Relaxed structures: Cmcm MgTi2O5(001) on Pnma MoO3(100)

4 cells of MgTi2O5(001) on 5 of MoO3(100), with [100] along [010]; the film is strained by +0.5% and −1.2% in the plane and +0.4% along its normal. The learned potential PET-MAD placed the film on the substrate, for up to three pairs of terminations. DFT then relaxed up to 6 Å on each side of the interface, with the rest of the substrate held and the rest of the film rigid, and the same atoms of each slab alone.

The strained slab of Cmcm MgTi2O5(001) alone (16 Mg, 80 O and 32 Ti atoms), relaxed in r2SCAN+rVV10:
128
Lattice="3.6869 0 0 0 19.5073 0 0 0 32" pbc="T T F"
O 1.871 1.843 6.733
O 0.027 6.72 6.733
O 1.871 11.597 6.733
O 0.027 16.474 6.733
Mg 0.027 2.482 6.858
Mg 1.87 7.358 6.858
Mg 0.027 12.235 6.858
Mg 1.871 17.112 6.858
O 0.027 4.065 7.956
O 1.87 8.942 7.956
O 0.027 13.819 7.956
O 1.871 18.695 7.956
Ti 1.871 0.935 8.431
Ti 0.027 5.812 8.432
Ti 1.871 10.688 8.431
Ti 0.028 15.565 8.431
O 0.027 1.43 8.591
O 1.871 6.307 8.591
O 0.027 11.184 8.591
O 1.871 16.061 8.591
O 1.87 2.708 9.77
Ti 0.026 3.238 9.848
O 0.027 7.585 9.77
Ti 1.87 8.115 9.848
O 1.871 12.462 9.769
Ti 0.027 12.992 9.848
O 0.027 17.339 9.769
Ti 1.87 17.868 9.848
O 1.87 0.086 10.278
O 0.026 4.963 10.278
O 1.87 9.84 10.278
O 0.027 14.717 10.278
Mg 1.87 1.542 11.637
Mg 0.027 6.419 11.638
Mg 1.87 11.296 11.637
Mg 0.027 16.172 11.637
O 0.027 2.413 11.654
O 1.87 7.289 11.654
O 0.027 12.166 11.654
O 1.87 17.043 11.654
O 1.871 0.094 13.015
O 0.027 4.971 13.015
O 1.871 9.848 13.015
O 0.027 14.724 13.015
O 1.87 2.699 13.53
Ti 0.028 3.239 13.482
O 0.027 7.575 13.53
Ti 1.871 8.116 13.482
O 1.87 12.452 13.53
Ti 0.028 12.992 13.482
O 0.027 17.329 13.53
Ti 1.871 17.869 13.482
Ti 1.869 0.936 14.831
O 0.026 1.474 14.781
Ti 0.026 5.813 14.831
O 1.87 6.351 14.781
Ti 1.869 10.689 14.831
O 0.026 11.228 14.781
Ti 0.026 15.566 14.831
O 1.87 16.105 14.781
O 0.026 4.079 15.294
O 1.869 8.956 15.294
O 0.026 13.833 15.294
O 1.869 18.71 15.294
O 1.87 1.777 16.658
Mg 0.026 2.632 16.659
O 0.027 6.654 16.658
Mg 1.869 7.509 16.659
O 1.87 11.531 16.658
Mg 0.026 12.385 16.659
O 0.027 16.408 16.658
Mg 1.869 17.262 16.659
O 0.026 4.08 18.022
O 1.87 8.957 18.022
O 0.026 13.834 18.022
O 1.87 18.711 18.022
Ti 1.869 0.937 18.484
O 0.026 1.475 18.535
Ti 0.026 5.814 18.484
O 1.87 6.352 18.535
Ti 1.869 10.69 18.484
O 0.026 11.229 18.535
Ti 0.026 15.567 18.484
O 1.87 16.105 18.535
O 1.87 2.699 19.785
Ti 0.027 3.24 19.835
O 0.027 7.576 19.785
Ti 1.871 8.117 19.835
O 1.87 12.453 19.785
Ti 0.027 12.994 19.835
O 0.027 17.33 19.785
Ti 1.871 17.87 19.835
O 1.871 0.096 20.301
O 0.028 4.972 20.301
O 1.871 9.849 20.301
O 0.028 14.726 20.301
Mg 1.87 1.576 21.622
Mg 0.027 6.452 21.622
Mg 1.87 11.329 21.622
Mg 0.027 16.206 21.622
O 0.027 2.416 21.676
O 1.87 7.293 21.676
O 0.027 12.17 21.676
O 1.87 17.047 21.676
O 1.871 0.079 22.989
O 0.027 4.956 22.989
O 1.871 9.833 22.989
O 0.027 14.71 22.989
O 1.87 2.678 23.536
O 0.027 7.555 23.536
O 1.87 12.432 23.536
O 0.027 17.308 23.536
Ti 0.027 3.163 23.613
Ti 1.871 8.04 23.613
Ti 0.027 12.916 23.613
Ti 1.871 17.793 23.613
Ti 1.87 0.875 24.636
Ti 0.026 5.752 24.636
Ti 1.87 10.629 24.636
Ti 0.026 15.505 24.636
O 0.027 1.441 24.829
O 1.871 6.318 24.829
O 0.027 11.195 24.829
O 1.871 16.072 24.829
O 0.026 4.099 25.273
O 1.87 8.976 25.273
O 0.026 13.853 25.273
O 1.87 18.73 25.273

The strained slab of Cmcm MgTi2O5(001) alone (16 Mg, 80 O and 32 Ti atoms), relaxed in r2SCAN+rVV10:
128
Lattice="3.6869 0 0 0 19.5073 0 0 0 32" pbc="T T F"
O 3.456 1.011 6.736
O 1.613 5.888 6.736
O 3.457 10.765 6.736
O 1.613 15.642 6.736
O 3.457 3.676 7.203
O 1.613 8.553 7.203
O 3.457 13.43 7.203
O 1.613 18.306 7.203
Ti 1.613 4.243 7.376
Ti 3.457 9.119 7.376
Ti 1.613 13.996 7.376
Ti 3.457 18.873 7.376
Ti 3.457 1.945 8.396
Ti 1.613 6.821 8.395
Ti 3.457 11.698 8.396
Ti 1.613 16.575 8.395
O 1.613 2.421 8.478
O 3.457 7.298 8.478
O 1.613 12.175 8.478
O 3.457 17.052 8.478
O 3.457 0.156 9.022
O 1.613 5.032 9.022
O 3.457 9.909 9.022
O 1.613 14.786 9.022
O 3.457 2.69 10.332
O 1.613 7.566 10.332
O 3.457 12.443 10.332
O 1.613 17.32 10.333
Mg 1.613 3.528 10.384
Mg 3.457 8.405 10.384
Mg 1.613 13.282 10.384
Mg 3.457 18.158 10.384
O 3.457 0.138 11.704
O 1.613 5.014 11.704
O 3.457 9.891 11.704
O 1.613 14.768 11.704
Ti 3.456 1.871 12.166
O 1.613 2.409 12.218
Ti 1.612 6.748 12.166
O 3.457 7.286 12.218
Ti 3.456 11.624 12.166
O 1.613 12.163 12.218
Ti 1.612 16.501 12.166
O 3.457 17.039 12.218
O 3.457 3.633 13.467
Ti 1.614 4.174 13.517
O 1.614 8.51 13.467
Ti 3.457 9.051 13.517
O 3.457 13.387 13.467
Ti 1.614 13.928 13.517
O 1.614 18.264 13.467
Ti 3.457 18.805 13.517
O 3.458 1.03 13.984
O 1.615 5.906 13.984
O 3.458 10.783 13.984
O 1.615 15.66 13.984
Mg 3.458 2.478 15.345
O 1.613 3.333 15.345
Mg 1.614 7.355 15.345
O 3.457 8.21 15.345
Mg 3.458 12.232 15.345
O 1.613 13.087 15.345
Mg 1.614 17.109 15.345
O 3.457 17.964 15.345
O 3.458 1.028 16.707
O 1.614 5.905 16.707
O 3.458 10.782 16.707
O 1.614 15.659 16.707
O 3.457 3.633 17.223
Ti 1.614 4.173 17.175
O 1.614 8.509 17.223
Ti 3.458 9.05 17.175
O 3.457 13.386 17.223
Ti 1.614 13.926 17.175
O 1.614 18.263 17.223
Ti 3.458 18.803 17.175
Ti 3.457 1.87 18.524
O 1.613 2.409 18.473
Ti 1.613 6.747 18.524
O 3.457 7.285 18.473
Ti 3.457 11.623 18.524
O 1.613 12.162 18.473
Ti 1.613 16.5 18.524
O 3.457 17.039 18.473
O 3.456 0.136 18.986
O 1.613 5.013 18.986
O 3.456 9.89 18.986
O 1.613 14.767 18.986
O 3.457 2.711 20.35
Mg 1.613 3.566 20.351
O 1.614 7.588 20.35
Mg 3.457 8.443 20.351
O 3.457 12.465 20.35
Mg 1.613 13.319 20.351
O 1.614 17.342 20.35
Mg 3.457 18.196 20.351
O 3.458 0.139 21.718
O 1.614 5.015 21.718
O 3.458 9.892 21.718
O 1.614 14.769 21.718
Ti 3.456 1.858 22.153
O 1.613 2.386 22.229
Ti 1.613 6.735 22.153
O 3.457 7.263 22.229
Ti 3.456 11.612 22.153
O 1.613 12.14 22.229
Ti 1.613 16.489 22.153
O 3.457 17.017 22.229
O 3.457 3.673 23.407
O 1.614 8.55 23.407
O 3.457 13.427 23.407
O 1.614 18.304 23.407
Ti 1.615 4.165 23.572
Ti 3.458 9.042 23.572
Ti 1.615 13.919 23.572
Ti 3.458 18.796 23.572
O 3.456 1.036 24.043
O 1.613 5.913 24.043
O 3.456 10.79 24.043
O 1.613 15.666 24.043
Mg 3.458 2.62 25.136
Mg 1.614 7.497 25.136
Mg 3.458 12.373 25.136
Mg 1.614 17.25 25.136
O 1.615 3.253 25.27
O 3.459 8.13 25.27
O 1.615 13.007 25.27
O 3.459 17.884 25.27
